Relaxed structures from a DFT study of a C vacancy near the interface of SiO2 on 4H-SiC(11-20)

They can include metastable forms and reference structures, such as a clean host or a free molecule. Learned potentials proposed many of the starting structures, and made any amorphous part.

A periodic cell (C159H8O114Si212, charge +1, net moment 1 μB), relaxed in HSE06:
493
Lattice="10.6618 10.0772 0 -10.6618 10.0772 0 0.455 0.5969 26.1351" pbc="T T T"
C -2.535 12.189 0.536
C 8.106 12.187 0.546
C -4.158 9.505 0.583
C 6.412 9.518 0.627
Si -7.845 10.226 0.618
C 2.809 12.131 0.632
C -7.826 12.156 0.586
Si 4.572 5.194 0.724
C -6.102 7.069 0.654
C 4.534 7.096 0.654
Si -4.305 7.61 0.664
Si 6.344 7.623 0.675
Si -2.45 10.282 0.693
Si 2.818 10.261 0.728
Si 8.12 10.284 0.73
Si 4.581 15.255 0.737
Si 1.033 2.635 0.773
C 0.944 4.539 0.786
C -4.317 4.591 0.841
Si -0.731 5.339 0.825
C -0.633 7.231 0.773
C -9.572 9.514 0.752
Si 1.015 12.696 0.766
Si -4.318 12.8 0.773
Si 6.337 12.801 0.791
C 0.93 14.589 0.781
C -4.324 14.675 0.825
Si -0.738 15.431 0.798
C -0.604 17.298 0.751
Si 1.105 7.748 0.867
Si 1.181 17.748 0.899
O 1.18 9.557 1.055
Si -5.172 10.22 2.15
Si -1.637 12.8 2.148
Si 0.137 0.171 2.227
Si -1.635 2.722 2.153
C 3.684 4.569 2.243
C -3.39 7.106 2.233
C 7.274 7.103 2.227
Si -6.931 7.707 2.247
C -6.956 9.613 2.183
C 3.688 9.62 2.234
C -1.59 9.653 2.239
C 9.021 9.658 2.238
Si 5.469 10.228 2.184
Si -6.957 12.749 2.184
Si 3.706 12.746 2.223
Si -1.608 17.848 2.242
C 0.128 2.058 2.265
C -1.63 4.614 2.293
Si -3.406 5.22 2.33
Si 1.91 5.19 2.283
C 1.956 7.096 2.335
Si 3.719 7.716 2.259
Si -1.627 7.766 2.262
C -5.188 12.113 2.256
C 0.142 12.107 2.268
C 5.466 12.113 2.276
C 3.688 14.624 2.253
C -1.625 14.69 2.278
Si 1.915 15.232 2.294
Si -3.407 15.297 2.317
Si 0.15 10.256 2.356
C 1.992 17.103 2.375
C -4.28 9.614 3.72
C 6.366 9.614 3.737
Si -7.841 10.244 3.74
C -7.856 12.139 3.735
C -2.516 12.163 3.725
C 8.14 12.163 3.729
Si 1.025 2.686 3.793
C -4.307 4.571 3.827
C 1.029 4.577 3.816
Si -0.744 5.212 3.824
Si 4.584 5.199 3.788
C -6.043 7.098 3.775
C -0.741 7.116 3.795
C 4.611 7.1 3.776
Si -4.277 7.729 3.775
Si 1.037 7.718 3.845
Si 6.385 7.729 3.772
C -9.618 9.609 3.759
C 1.044 9.609 3.829
Si 2.82 10.248 3.798
Si -2.515 10.274 3.773
Si 8.139 10.271 3.77
C 2.802 12.135 3.764
Si -4.303 12.757 3.785
Si 1.028 12.76 3.816
Si 6.36 12.759 3.799
C -4.307 14.647 3.817
C 1.022 14.635 3.823
Si -0.746 15.29 3.816
Si 4.584 15.277 3.795
C -0.739 17.19 3.786
Si 1.045 17.795 3.826
C 0.139 2.063 5.322
Si -1.636 2.692 5.299
C -1.636 4.58 5.34
C 3.696 4.573 5.319
Si -3.412 5.208 5.348
Si 1.924 5.201 5.345
C -3.401 7.104 5.315
C 7.26 7.104 5.311
Si -6.955 7.724 5.309
Si -1.633 7.733 5.331
Si 3.71 7.721 5.32
C -6.96 9.613 5.284
C -1.638 9.625 5.312
C 3.704 9.61 5.315
C 9.026 9.625 5.302
Si -10.515 10.247 5.306
Si -5.185 10.245 5.284
Si 5.478 10.244 5.301
C -5.189 12.136 5.313
C 0.134 12.137 5.336
C 5.471 12.136 5.325
Si -6.968 12.759 5.292
Si -1.639 12.773 5.303
Si 3.696 12.764 5.314
C -1.638 14.658 5.335
C 3.694 14.651 5.325
Si -3.414 15.285 5.342
Si 1.92 15.281 5.347
C 1.93 17.175 5.348
Si -1.63 17.811 5.321
C 1.933 7.097 5.351
Si 0.137 10.249 5.356
C -6.069 7.102 6.84
C 4.595 7.099 6.845
Si -4.296 7.728 6.848
Si 6.369 7.727 6.849
C -9.631 9.617 6.845
C -4.304 9.616 6.829
C 6.363 9.615 6.837
Si -7.854 10.245 6.832
Si 8.139 10.25 6.845
C -7.858 12.139 6.828
C -2.53 12.144 6.839
C 2.801 12.139 6.842
C 8.134 12.144 6.839
Si 1.026 2.686 6.863
C -4.302 4.576 6.872
C 1.031 4.575 6.872
Si -0.743 5.209 6.87
Si 4.587 5.204 6.859
C -0.738 7.106 6.858
Si 1.037 7.725 6.879
C 1.031 9.615 6.872
Si 2.808 10.246 6.857
Si -2.531 10.251 6.85
Si -4.307 12.764 6.857
Si 1.025 12.767 6.875
Si 6.358 12.764 6.864
C -4.302 14.652 6.867
C 1.029 14.653 6.874
Si -0.745 15.289 6.867
Si 4.586 15.285 6.862
C -0.74 17.184 6.853
Si 1.036 17.806 6.87
C 0.133 2.066 8.401
Si -1.642 2.69 8.387
C -1.634 4.579 8.394
C 3.696 4.574 8.389
Si -3.409 5.209 8.401
Si 1.923 5.206 8.407
C -3.404 7.104 8.379
C 1.929 7.102 8.401
C 7.258 7.104 8.38
Si -6.961 7.726 8.374
Si -1.631 7.73 8.393
Si 3.703 7.724 8.381
C -6.971 9.614 8.37
C -1.642 9.62 8.382
C 3.694 9.612 8.384
C 9.023 9.619 8.379
Si -5.197 10.247 8.375
Si 5.469 10.246 8.383
Si 0.134 10.25 8.406
C -5.198 12.141 8.389
C 0.131 12.143 8.409
C 5.465 12.14 8.395
Si -6.975 12.762 8.373
Si -1.644 12.769 8.389
Si 3.688 12.764 8.383
C -1.635 14.656 8.392
C 3.695 14.652 8.391
Si -3.41 15.286 8.399
Si 1.922 15.286 8.408
C 1.926 17.181 8.396
Si -1.63 17.808 8.389
Si 0.136 20.327 8.388
Si 1.018 2.69 9.948
C -4.297 4.577 9.934
C 1.034 4.577 9.941
Si -0.74 5.21 9.924
Si 4.59 5.204 9.927
C -6.065 7.099 9.894
C -0.732 7.105 9.92
C 4.599 7.097 9.9
Si -4.291 7.729 9.912
Si 1.038 7.73 9.935
Si 6.372 7.728 9.915
C -9.644 9.623 9.925
C -4.312 9.618 9.911
C 1.019 9.622 9.937
C 6.353 9.618 9.917
Si -7.867 10.244 9.911
Si -2.536 10.249 9.919
Si 2.796 10.243 9.924
Si 8.128 10.248 9.917
C -7.871 12.136 9.896
C -2.539 12.143 9.922
C 2.791 12.135 9.904
C 8.124 12.143 9.921
Si -4.314 12.765 9.936
Si 6.349 12.765 9.94
C -4.297 14.654 9.932
C 1.033 14.655 9.941
Si -0.741 15.288 9.923
Si 4.59 15.283 9.927
C -0.734 17.182 9.917
Si 1.037 17.808 9.929
Si 1.018 12.768 9.955
C -3.376 7.106 11.435
C 7.285 7.106 11.439
Si -6.955 7.715 11.421
Si 3.709 7.714 11.429
C -6.981 9.605 11.445
C -1.652 9.624 11.45
C 9.011 9.624 11.448
Si -5.218 10.254 11.447
Si -6.991 12.759 11.429
Si 3.671 12.758 11.435
C 0.113 2.082 11.505
Si -1.656 2.693 11.46
C -1.625 4.58 11.452
C 3.699 4.563 11.457
Si -3.401 5.209 11.464
Si 1.934 5.211 11.476
C 1.935 7.105 11.459
Si -1.607 7.737 11.457
C 3.683 9.604 11.456
Si 0.123 10.26 11.477
Si 5.446 10.253 11.454
C -5.215 12.145 11.473
C 5.447 12.145 11.478
C 0.113 12.159 11.511
Si -1.657 12.77 11.462
C 3.699 14.64 11.457
C -1.625 14.657 11.451
Si -3.401 15.286 11.464
Si 1.933 15.289 11.476
C 1.933 17.183 11.453
Si -1.607 17.814 11.456
Si 0.123 20.338 11.467
C -6.009 7.037 12.886
C 4.654 7.037 12.896
Si -4.277 7.742 12.943
C -7.928 12.114 12.902
C 2.735 12.113 12.909
C -4.282 4.572 13.013
C 1.082 4.624 13.044
Si -0.71 5.234 12.965
Si 4.6 5.16 13.001
C -0.704 7.116 12.997
Si 1.077 7.746 13.01
Si 6.387 7.742 12.951
C -4.356 9.633 12.976
C 1.001 9.622 13.007
C 6.307 9.632 12.983
Si -7.897 10.235 12.978
Si -2.578 10.23 12.981
Si 2.768 10.234 12.989
Si 8.086 10.229 12.98
C -2.577 12.126 12.99
C 8.086 12.126 12.988
Si -4.331 12.766 13.031
Si 6.332 12.766 13.034
C -4.281 14.649 13.014
C 1.082 14.7 13.044
Si 4.6 15.238 12.999
Si -0.71 15.31 12.965
C -0.705 17.192 12.995
Si 1.075 17.824 13.002
C 1 19.7 12.998
Si 1.018 2.726 13.056
Si 1.018 12.803 13.062
Si -1.683 2.735 14.435
Si -6.807 7.688 14.377
Si 3.862 7.686 14.393
Si -7.093 12.675 14.424
Si 3.571 12.676 14.43
Si -1.684 12.812 14.438
C -1.626 4.615 14.47
Si -3.378 5.305 14.49
C -3.401 7.164 14.488
C 2.079 7.211 14.528
C 7.264 7.164 14.496
Si -1.642 7.705 14.518
C -6.95 9.529 14.472
C 3.716 9.528 14.484
C -1.675 9.561 14.459
C 8.989 9.56 14.457
Si 0.034 10.221 14.506
Si 10.697 10.223 14.499
C -1.625 14.691 14.471
Si -3.376 15.381 14.492
C 2.075 17.288 14.518
Si -1.638 17.781 14.518
C 0.062 2.043 14.584
C 3.724 4.5 14.579
Si 1.994 5.331 14.591
Si -5.221 10.227 14.562
Si 5.447 10.226 14.574
C -5.306 12.123 14.555
C 0.06 12.119 14.591
C 5.358 12.123 14.562
C 3.725 14.579 14.579
Si 1.994 15.409 14.588
H -2.17 9.937 15.362
H 8.497 9.937 15.361
H -7.787 12.162 15.621
H 2.877 12.166 15.628
O -5.912 7.27 15.711
O 4.761 7.271 15.727
O -4.236 5.016 15.849
O 0.96 5.067 15.815
O -0.966 6.927 15.841
O -7.605 9.483 15.779
O -4.468 9.472 15.812
O 3.058 9.482 15.79
O 6.203 9.47 15.825
O 0.963 15.14 15.814
O -0.959 17.003 15.84
O 0.562 19.548 15.847
Si -0.646 5.321 15.902
Si -4.381 7.827 15.946
O 0.56 9.468 15.854
O -5.189 12.771 15.851
O 5.473 12.775 15.856
O -4.235 15.089 15.85
Si -0.643 15.396 15.903
Si 1.783 18.492 15.943
O 0.339 2.443 15.97
Si 6.295 7.825 15.966
Si 1.784 8.414 15.954
O -2.206 12.424 15.96
O 8.461 12.422 15.958
O 0.334 12.515 15.979
Si -5.676 14.358 15.979
Si 4.985 14.362 15.98
Si -0.968 2.818 16.929
Si -0.975 12.893 16.935
O -1.055 4.434 17.206
O -1.055 14.511 17.207
O 1.654 7.628 17.349
O 1.654 17.697 17.331
O 4.348 4.595 17.416
O -3.763 7.496 17.406
O 6.931 7.495 17.427
O 4.343 14.679 17.415
O -0.959 2.089 18.334
O -0.979 12.164 18.341
Si 1.688 7.799 18.949
Si -3.569 8.118 18.894
Si 7.138 8.126 18.916
Si 1.688 17.859 18.931
O -2.121 8.849 18.981
O 8.572 8.885 18.989
Si -6.13 14.351 18.978
Si 4.5 14.351 18.979
O 5.819 9.042 19.136
O -4.866 9.06 19.138
O -7.405 8.024 19.238
O 3.259 8.047 19.251
O 0.565 8.901 19.348
O -6.633 12.867 19.282
O 3.919 12.9 19.284
O 0.589 18.979 19.336
O -4.571 14.438 19.366
O 6.059 14.361 19.369
O -7.016 10.422 19.641
O 3.702 10.444 19.607
O 1.365 6.478 19.835
O 1.342 16.527 19.795
Si -1.343 2.126 19.896
O 3.692 5.294 19.879
Si -6.308 9.019 19.861
Si 4.377 9.03 19.852
Si -1.376 12.189 19.902
O 3.693 15.399 19.877
Si -0.891 9.192 19.992
Si -0.852 19.294 19.999
O -3.579 7.042 20.087
O 7.764 12.534 20.119
O -2.921 12.562 20.125
O 1.711 2.053 20.249
O 7.168 7.097 20.155
Si -7.371 11.834 20.246
Si 3.269 11.816 20.25
O 1.676 12.035 20.28
O -1.043 10.724 20.443
O 9.687 10.751 20.447
Si 6.849 13.744 20.635
Si -3.804 13.8 20.638
O -0.511 3.215 20.745
Si 2.437 5.719 20.791
O -0.526 13.254 20.763
Si 2.406 15.777 20.768
Si 0.976 3.012 21.318
O -2.984 4.863 21.315
Si 0.963 13.041 21.319
O -2.947 14.964 21.336
O 1.707 4.442 21.438
O -1.001 8.388 21.384
O -6.107 8.641 21.42
O 4.575 8.678 21.416
O 1.712 14.466 21.393
O -0.947 18.509 21.399
Si -3.617 6.326 21.528
Si -3.501 16.451 21.598
O -4.859 13.341 21.749
O 3.707 11.847 21.805
O -6.947 11.877 21.802
O 5.822 13.259 21.761
O 3.014 6.631 22.009
O 2.923 16.707 21.996
O -5.133 6.294 22.099
O 5.652 6.408 22.201
Si -6.332 7.349 22.365
Si 4.389 7.402 22.384
O -2.751 7.046 22.675
Si 4.991 12.249 22.674
Si -5.67 12.313 22.663
O -2.549 17.088 22.736
O 1.012 2.321 22.794
Si -1.787 8.318 22.78
O 1.006 12.365 22.803
Si -1.673 18.438 22.828
O -4.763 11.036 22.996
O 5.876 10.963 23.024
O -2.651 9.62 23.152
O 7.986 9.576 23.165
O -6.292 7.85 23.901
O 4.348 7.954 23.911
Si -3.469 10.776 23.91
O -0.717 8.065 23.968
Si 7.173 10.722 23.953
O -2.559 12.116 23.951
O 8.045 12.089 23.98
O -6.129 13.003 24.038
O -0.529 18.361 23.978
O -0.63 3.753 24.079
O 4.53 12.938 24.054
O -0.582 13.841 24.129
Si 0.858 3.134 24.177
Si 0.877 13.166 24.19
O 2.217 4.03 24.366
O 2.231 14.06 24.39
O -3.055 4.553 24.473
O -3.048 14.636 24.458
Si -2.021 3.285 24.778
Si -2 13.386 24.778
Si 3.637 3.675 25.13
Si 3.652 13.704 25.144
Si -0.341 8.84 25.32
Si -6.702 8.333 25.374
Si 3.945 8.387 25.392
O 6.445 10.438 25.411
O -4.117 10.466 25.382
Si -0.355 19.054 25.417
O 4.31 5.106 25.544
Si -2.878 5.78 25.538
O -3.202 7.395 25.482
O 7.438 7.412 25.481
O -6.774 9.972 25.483
O 9.146 10.103 25.548
O -1.232 10.185 25.548
Si -2.889 15.873 25.522
O 0.969 20.029 25.55
O 0.772 2.451 25.647
O 3.734 10.023 25.557
O 0.823 12.417 25.64
O 4.327 15.121 25.572
O -1.269 5.654 25.722
O 2.412 7.881 25.699
H -4.626 12.959 25.737
O -1.284 15.737 25.701
O 2.474 17.813 25.718
H 6.016 12.959 25.763
H 1.906 5.535 26.04
H 1.91 15.581 26.045

A periodic cell (C159H8O114Si212), relaxed in HSE06:
493
Lattice="10.6618 10.0772 0 -10.6618 10.0772 0 0.455 0.5969 26.1351" pbc="T T T"
Si 1.23 7.786 0.527
C -2.522 12.176 0.529
C 8.109 12.184 0.546
C -4.145 9.503 0.582
C 6.416 9.518 0.634
Si -7.837 10.223 0.614
C -7.821 12.151 0.586
C 2.825 12.15 0.639
Si 4.581 5.194 0.738
C -6.094 7.07 0.653
C 4.549 7.078 0.683
Si -4.291 7.608 0.666
Si 6.333 7.621 0.675
C -9.565 9.512 0.75
Si -2.418 10.255 0.671
Si 2.823 10.274 0.75
Si 8.121 10.282 0.734
Si 4.589 15.257 0.74
Si 1.04 2.638 0.774
C 0.952 4.535 0.779
C -4.313 4.588 0.848
Si -0.721 5.347 0.823
C -0.592 7.198 0.753
Si 1.027 12.701 0.778
Si -4.305 12.792 0.771
Si 6.341 12.799 0.798
C 0.938 14.595 0.787
C -4.313 14.667 0.828
Si -0.731 15.431 0.801
C -0.598 17.298 0.755
Si 1.187 17.746 0.9
O 1.232 9.666 1.105
Si -5.158 10.219 2.144
Si -1.624 12.796 2.144
Si 0.144 0.172 2.224
Si -1.628 2.724 2.151
C 3.687 4.565 2.248
C -3.365 7.106 2.227
C 7.281 7.105 2.229
Si -6.921 7.709 2.245
Si -1.571 7.753 2.231
C -6.947 9.613 2.179
C -1.56 9.647 2.227
C 9.03 9.658 2.241
Si 5.473 10.225 2.193
Si -6.951 12.752 2.184
Si 3.715 12.751 2.226
Si -1.605 17.848 2.244
C 0.135 2.058 2.264
C -1.619 4.609 2.295
Si -3.392 5.222 2.328
Si 1.916 5.229 2.264
C 1.941 7.123 2.265
Si 3.703 7.712 2.264
C 3.709 9.625 2.253
Si 0.189 10.257 2.343
C -5.18 12.11 2.254
C 0.148 12.117 2.28
C 5.474 12.113 2.283
C 3.697 14.629 2.259
C -1.619 14.689 2.279
Si 1.923 15.235 2.298
Si -3.4 15.298 2.317
C 2.001 17.106 2.377
C -4.266 9.614 3.715
C 6.379 9.614 3.745
Si -7.833 10.246 3.736
C -7.849 12.138 3.735
C -2.508 12.16 3.722
C 8.148 12.162 3.731
Si 1.034 2.695 3.786
C -4.298 4.573 3.828
C 1.04 4.583 3.805
Si -0.733 5.216 3.819
Si 4.587 5.202 3.785
C -6.028 7.101 3.773
C -0.73 7.115 3.793
C 4.616 7.101 3.784
Si -4.257 7.729 3.764
Si 1.053 7.719 3.787
Si 6.387 7.729 3.771
C -9.609 9.61 3.758
C 1.054 9.614 3.838
Si 2.828 10.246 3.8
Si -2.494 10.267 3.755
Si 8.146 10.271 3.771
C 2.81 12.139 3.769
Si -4.294 12.756 3.78
Si 1.034 12.762 3.818
Si 6.368 12.76 3.8
C -4.301 14.647 3.818
C 1.029 14.639 3.828
Si -0.739 15.29 3.815
Si 4.595 15.28 3.794
C -0.731 17.191 3.789
Si 1.052 17.797 3.825
C 0.148 2.066 5.318
Si -1.628 2.695 5.295
C -1.627 4.581 5.339
C 3.702 4.573 5.319
Si -3.402 5.21 5.345
Si 1.93 5.21 5.333
C -3.39 7.106 5.313
C 1.937 7.102 5.333
C 7.267 7.104 5.314
Si -6.944 7.726 5.304
Si -1.618 7.734 5.319
Si 3.713 7.722 5.316
C -6.95 9.614 5.281
C -1.629 9.626 5.308
C 3.713 9.612 5.323
C 9.036 9.626 5.304
Si -5.173 10.244 5.275
Si 5.485 10.244 5.301
Si -10.507 10.25 5.302
C -5.181 12.136 5.311
C 0.141 12.138 5.34
C 5.478 12.137 5.328
Si -6.961 12.761 5.288
Si -1.632 12.771 5.297
Si 3.702 12.765 5.312
C -1.632 14.657 5.335
C 3.702 14.654 5.326
Si -3.408 15.285 5.339
Si 1.928 15.283 5.346
C 1.939 17.178 5.349
Si -1.624 17.812 5.32
Si 0.148 10.246 5.351
C -6.061 7.103 6.839
C 4.599 7.1 6.848
Si -4.287 7.729 6.841
Si 6.373 7.727 6.848
C -9.624 9.619 6.843
C -4.296 9.617 6.827
C 6.371 9.616 6.841
Si -7.846 10.247 6.827
Si -2.523 10.251 6.842
Si 8.145 10.251 6.843
C -7.852 12.14 6.826
C -2.524 12.145 6.838
C 2.807 12.141 6.844
C 8.141 12.145 6.838
Si 1.033 2.69 6.857
C -4.295 4.577 6.872
C 1.038 4.578 6.867
Si -0.736 5.212 6.865
Si 4.591 5.206 6.855
C -0.731 7.108 6.856
Si 1.045 7.727 6.863
C 1.038 9.616 6.875
Si 2.814 10.246 6.856
Si -4.301 12.764 6.852
Si 1.03 12.767 6.874
Si 6.365 12.765 6.862
C -4.297 14.653 6.867
C 1.035 14.655 6.875
Si -0.74 15.289 6.865
Si 4.594 15.286 6.859
C -0.733 17.185 6.855
Si 1.043 17.807 6.867
C 0.139 2.068 8.398
Si -1.636 2.692 8.383
C -1.628 4.58 8.393
C 3.701 4.575 8.389
Si -3.403 5.211 8.398
Si 1.928 5.209 8.401
C -3.398 7.106 8.377
C 1.933 7.104 8.396
C 7.263 7.104 8.383
Si -6.955 7.727 8.37
Si -1.624 7.732 8.386
Si 3.708 7.725 8.379
C -6.965 9.615 8.368
C -1.637 9.621 8.381
C 3.699 9.614 8.388
C 9.028 9.62 8.38
Si -5.191 10.248 8.369
Si 5.474 10.247 8.382
Si 0.14 10.25 8.403
C -5.193 12.142 8.388
C 0.135 12.144 8.411
C 5.47 12.141 8.396
Si -6.97 12.764 8.369
Si -1.639 12.769 8.386
Si 3.693 12.765 8.381
C -1.631 14.657 8.392
C 3.701 14.653 8.392
Si -3.405 15.287 8.397
Si 1.926 15.287 8.406
C 1.931 17.183 8.397
Si -1.625 17.808 8.387
Si 0.142 20.329 8.383
Si 1.022 2.692 9.944
C -4.293 4.578 9.933
C 1.039 4.579 9.938
Si -0.735 5.212 9.921
Si 4.593 5.205 9.924
C -6.061 7.1 9.892
C -0.728 7.106 9.918
C 4.602 7.099 9.901
Si -4.286 7.73 9.907
Si 1.042 7.731 9.929
Si 6.375 7.729 9.916
C -9.64 9.624 9.923
C -4.308 9.62 9.909
C 1.022 9.623 9.938
C 6.357 9.619 9.92
Si -7.863 10.245 9.906
Si -2.532 10.25 9.914
Si 2.8 10.244 9.922
Si 8.132 10.25 9.914
C -7.866 12.137 9.894
C -2.535 12.144 9.921
C 2.794 12.137 9.905
C 8.128 12.144 9.92
Si -4.31 12.767 9.932
Si 6.353 12.766 9.938
C -4.293 14.655 9.933
C 1.037 14.656 9.942
Si -0.738 15.288 9.922
Si 4.593 15.283 9.925
C -0.73 17.183 9.919
Si 1.04 17.81 9.927
Si 1.021 12.769 9.954
C -3.373 7.107 11.432
C 7.287 7.107 11.445
Si -6.952 7.716 11.416
Si 3.712 7.715 11.428
C -6.978 9.606 11.443
C -1.649 9.625 11.449
C 9.013 9.625 11.448
Si -5.215 10.255 11.442
Si -6.988 12.76 11.425
Si 3.673 12.759 11.434
C 0.116 2.084 11.502
Si -1.654 2.694 11.457
C -1.622 4.582 11.451
C 3.702 4.565 11.456
Si -3.398 5.21 11.461
Si 1.936 5.213 11.473
C 1.937 7.107 11.458
Si -1.604 7.738 11.453
C 3.685 9.605 11.457
Si 0.126 10.261 11.475
Si 5.449 10.253 11.454
C -5.212 12.147 11.472
C 5.45 12.145 11.478
C 0.115 12.16 11.513
Si -1.655 12.771 11.46
C 3.701 14.641 11.457
C -1.623 14.658 11.452
Si -3.399 15.287 11.464
Si 1.935 15.289 11.474
C 1.935 17.184 11.453
Si -1.606 17.815 11.456
Si 0.125 20.339 11.463
C -6.008 7.038 12.882
C 4.655 7.038 12.897
Si -4.275 7.743 12.936
C -7.926 12.115 12.899
C 2.736 12.114 12.909
C -4.281 4.572 13.012
C 1.084 4.626 13.042
Si -0.709 5.235 12.963
Si 4.601 5.161 13
C -0.703 7.117 12.996
Si 1.077 7.748 13.008
Si 6.388 7.742 12.957
C -4.354 9.633 12.972
C 1.002 9.624 13.008
C 6.309 9.633 12.986
Si -7.896 10.236 12.973
Si -2.576 10.23 12.978
Si 2.769 10.235 12.988
Si 8.087 10.23 12.979
C -2.575 12.128 12.99
C 8.088 12.127 12.988
Si -4.329 12.768 13.029
Si 6.333 12.766 13.033
C -4.28 14.651 13.016
C 1.083 14.702 13.044
Si 4.601 15.239 12.997
Si -0.71 15.311 12.966
C -0.706 17.194 12.998
Si 1.074 17.825 13.001
C 1.001 19.701 12.995
Si 1.019 2.728 13.052
Si 1.018 12.804 13.065
Si -1.681 2.736 14.434
Si -6.809 7.689 14.371
Si 3.858 7.687 14.39
Si -7.093 12.675 14.42
Si 3.572 12.677 14.428
Si -1.684 12.813 14.44
C -1.627 4.616 14.469
Si -3.38 5.305 14.489
C -3.401 7.164 14.481
C 2.077 7.213 14.529
C 7.26 7.166 14.511
Si -1.642 7.705 14.516
C -6.95 9.53 14.467
C 3.715 9.529 14.484
C -1.675 9.561 14.459
C 8.99 9.561 14.457
Si 0.035 10.221 14.507
Si 10.697 10.225 14.494
C -1.626 14.693 14.473
Si -3.379 15.382 14.498
C 2.075 17.289 14.517
Si -1.641 17.783 14.522
C 0.064 2.045 14.58
C 3.723 4.5 14.578
Si 1.993 5.332 14.588
Si -5.221 10.228 14.555
Si 5.447 10.226 14.575
C -5.306 12.124 14.551
C 0.06 12.12 14.597
C 5.36 12.124 14.561
C 3.725 14.58 14.578
Si 1.994 15.409 14.587
H -2.17 9.936 15.361
H 8.498 9.941 15.36
H -7.786 12.161 15.617
H 2.879 12.169 15.628
O -5.915 7.27 15.704
O 4.749 7.271 15.728
O -4.24 5.017 15.848
O 0.96 5.068 15.813
O -0.968 6.927 15.84
O -7.604 9.484 15.775
O -4.469 9.472 15.805
O 3.056 9.486 15.789
O 6.196 9.471 15.831
O -5.19 12.769 15.849
O 0.962 15.141 15.814
O -0.961 17.004 15.844
O 0.563 19.553 15.843
Si -0.646 5.321 15.901
Si -4.383 7.827 15.933
O 0.559 9.468 15.856
O 5.473 12.776 15.856
O -4.24 15.088 15.855
Si -0.643 15.397 15.904
Si 1.783 18.495 15.94
O 0.343 2.443 15.966
Si 6.279 7.826 15.982
Si 1.784 8.416 15.959
O -2.21 12.427 15.961
O 8.466 12.421 15.957
O 0.328 12.512 15.989
Si -5.681 14.355 15.98
Si 4.982 14.362 15.982
Si -0.962 2.815 16.928
Si -0.984 12.894 16.942
O -1.053 4.432 17.204
O -1.056 14.514 17.209
O 1.644 17.704 17.328
O 4.33 4.583 17.412
O -3.765 7.488 17.387
O 1.659 7.634 17.355
O 4.328 14.67 17.413
O 6.865 7.5 17.464
O -0.947 2.084 18.332
O -1.004 12.174 18.353
Si -3.598 8.108 18.877
Si 1.646 17.86 18.93
Si 1.657 7.778 18.961
Si 7.064 8.113 18.965
O -2.159 8.853 18.977
O 8.51 8.851 19.024
Si -6.155 14.347 18.978
Si 4.469 14.336 18.978
O -4.904 9.039 19.108
O 5.757 9.039 19.21
O -7.452 8.026 19.26
O 3.217 8.027 19.307
O -6.699 12.881 19.293
O 3.937 12.861 19.272
O 0.532 18.971 19.322
O 0.523 8.869 19.351
O -4.591 14.411 19.352
O 6.023 14.384 19.378
O -7.015 10.426 19.62
O 3.631 10.42 19.667
O 1.331 6.436 19.814
O 1.292 16.523 19.78
Si -1.364 2.118 19.888
O 3.69 5.312 19.875
Si -6.334 9.013 19.855
Si 4.316 9.015 19.936
Si -1.399 12.183 19.916
O 3.62 15.361 19.864
Si -0.93 9.176 19.997
Si -0.901 19.275 20.01
O -3.624 7.019 20.051
O -2.941 12.562 20.147
O 7.745 12.553 20.069
O 7.074 7.081 20.201
O 1.671 1.991 20.261
Si -7.403 11.818 20.251
Si 3.249 11.824 20.269
O 1.663 12.086 20.277
O -1.061 10.713 20.439
O 9.628 10.736 20.44
Si 6.831 13.748 20.624
Si -3.842 13.795 20.646
O -0.534 3.188 20.759
Si 2.412 5.696 20.779
O -0.557 13.246 20.785
Si 2.352 15.782 20.765
Si 0.956 2.974 21.323
O -3.007 4.87 21.306
Si 0.936 13.055 21.34
O 1.707 4.394 21.401
O -1.064 8.361 21.376
O -6.118 8.643 21.413
O 1.649 14.497 21.424
O -3.029 14.97 21.377
O -0.968 18.498 21.414
Si -3.684 6.317 21.498
O 4.487 8.669 21.505
O -4.924 13.326 21.723
Si -3.583 16.456 21.657
O -6.98 11.845 21.808
O 3.69 11.879 21.82
O 5.825 13.241 21.753
O -5.211 6.257 22.041
O 2.948 6.595 22.015
O 2.874 16.736 21.972
O 5.588 6.44 22.306
Si -6.368 7.346 22.352
Si 4.281 7.393 22.482
O -2.882 7.082 22.649
Si -5.705 12.302 22.665
Si 4.986 12.254 22.686
O 1.006 2.304 22.805
Si -1.866 8.31 22.77
O 1.004 12.364 22.811
O -2.584 17.091 22.755
Si -1.696 18.434 22.845
O -4.784 11.042 23.006
O 5.867 10.964 23.029
O -2.678 9.65 23.112
O 7.976 9.581 23.173
O -6.304 7.837 23.89
Si -3.478 10.788 23.909
O -2.568 12.126 23.945
O 4.111 7.883 24.012
O -0.859 7.99 23.967
Si 7.166 10.732 23.962
O 8.045 12.096 23.971
O -6.146 13.006 24.035
O -0.542 18.354 23.985
O -0.631 3.747 24.073
O 4.549 12.961 24.06
O -0.578 13.84 24.122
Si 0.855 3.13 24.183
Si 0.882 13.164 24.202
O 2.213 4.03 24.364
O 2.24 14.057 24.389
O -3.06 4.553 24.468
O -3.041 14.64 24.46
Si -2.022 3.288 24.779
Si -1.993 13.386 24.779
Si 3.633 3.679 25.137
O 1.181 9.049 25.136
Si 3.66 13.712 25.156
Si -0.384 8.743 25.299
Si -6.696 8.326 25.371
O -4.112 10.464 25.382
O 6.459 10.466 25.424
Si -0.354 19.052 25.422
Si -2.875 5.77 25.544
O -3.206 7.382 25.483
O 7.447 7.411 25.487
Si 3.778 8.346 25.535
O -6.77 9.966 25.477
O -1.227 10.132 25.53
Si -2.882 15.873 25.529
O 0.976 20.023 25.546
O 4.312 5.102 25.555
O 3.773 10.029 25.596
O 9.155 10.107 25.551
O 4.33 15.137 25.571
O 0.775 2.448 25.651
O -1.273 5.609 25.735
O 0.819 12.437 25.656
H -4.619 12.958 25.736
O -1.274 15.736 25.703
O 2.48 17.808 25.72
H 6.017 12.963 25.77
H 1.905 5.532 26.026
H 1.919 15.586 26.051
